Computed properties of ZrNbP (I4/mmm)

ZrNbP was derived from ZrNbSb (I4/mmm; itself a constructed crystal) by replacing Sb by P.

Method
We optimised the atoms and lattice with plane-wave r2SCAN in our DFT code, keeping the symmetry. For comparison we relaxed it with the hybrid HSE06 (our DFT code) and PBEsol (our DFT code).

Computing times, on virtual CPUs of a shared AMD EPYC server
Method | k-points | One run
r2SCAN (our DFT code) | 9×9×9 | 39 s on 1 CPU
PBEsol (our DFT code) | 9×9×9 | 35 s on 1 CPU
r2SCAN+SOC (our DFT code) | 9×9×9 | 89 s on 1 CPU
TM (VASP) | 9×9×9 | not given
HSE06 (our DFT code) | 7×7×7 | 61 s on 4 CPUs
PBEsol+DMFT (w2dynamics) | 10×10×10 | not given
One run is the wall time to compute the 6-atom cell from scratch, at fixed geometry with those k-points, plus any analysis of its bands, orbitals and charges, which differs between methods. DMFT's k-points and times are for primitive cells, which can have fewer atoms, and one run covers its bands and all the iterations of its loop.

The formation energy's elemental references include orthorhombic P. HSE06 tends to make a metal's bands too wide and its moments too large, so a GGA is often nearer to measurement. The density of states is a broadened average over interpolated bands, and can be 20% or more from the value at the Fermi level itself. A review of the runs doubts the density of states from HSE06 (our DFT code), as the k-mesh, or the interpolation on it, may be too coarse.

Structure
The crystal is tetragonal (I4/mmm). Its primitive cell in extended XYZ format, in Å:
6
Lattice="0 -3.818 0 0 0 -3.818 7.1195 -1.909 1.909" pbc="T T T"
Zr 4.621 -1.909 -1.909
Zr 2.498 -3.818 0
Nb 0 -1.909 0
Nb 0 0 -1.909
P 1.92 -1.909 -1.909
P 5.199 -3.818 0

Stability
At 0 K, r2SCAN finds no imaginary vibration at the zone centre, though the machine-learned potential PET-OMat-S finds it unstable, with imaginary vibration in a supercell of 24 atoms (down to 35i cm⁻¹).

Properties
Formation energy (eV/atom): r2SCAN gives −1.128, HSE06 gives −1.189, PBEsol gives −1.108
Volume per atom (Å³): r2SCAN gives 17.30, HSE06 gives 17.06, PBEsol gives 16.82
Bulk modulus (GPa): HSE06 gives 180, PBEsol gives 179
Density of states at E_F (states/eV per atom): r2SCAN gives 0.50, HSE06 gives 0.47, PBEsol gives 0.52
Shear modulus (GPa): HSE06 gives 67, PBEsol gives 72
Highest phonon at Γ (cm⁻¹): r2SCAN gives 328, HSE06 gives 340, PBEsol gives 334

It has no band gap in r2SCAN, and the states at the Fermi level are mainly Zr d and Nb d. It has none in HSE06 either. Dynamical mean-field theory (PBEsol+DMFT in w2dynamics; U = 3 eV and J = 0.48 eV on Nb d; a static U of 2 eV on P p) describes the paramagnet at 600 K. Such results depend on U and J, and some true Mott insulators stay metals. The paramagnet is a Fermi liquid. It has a mass enhancement of 1.0 and no large unscreened d moment.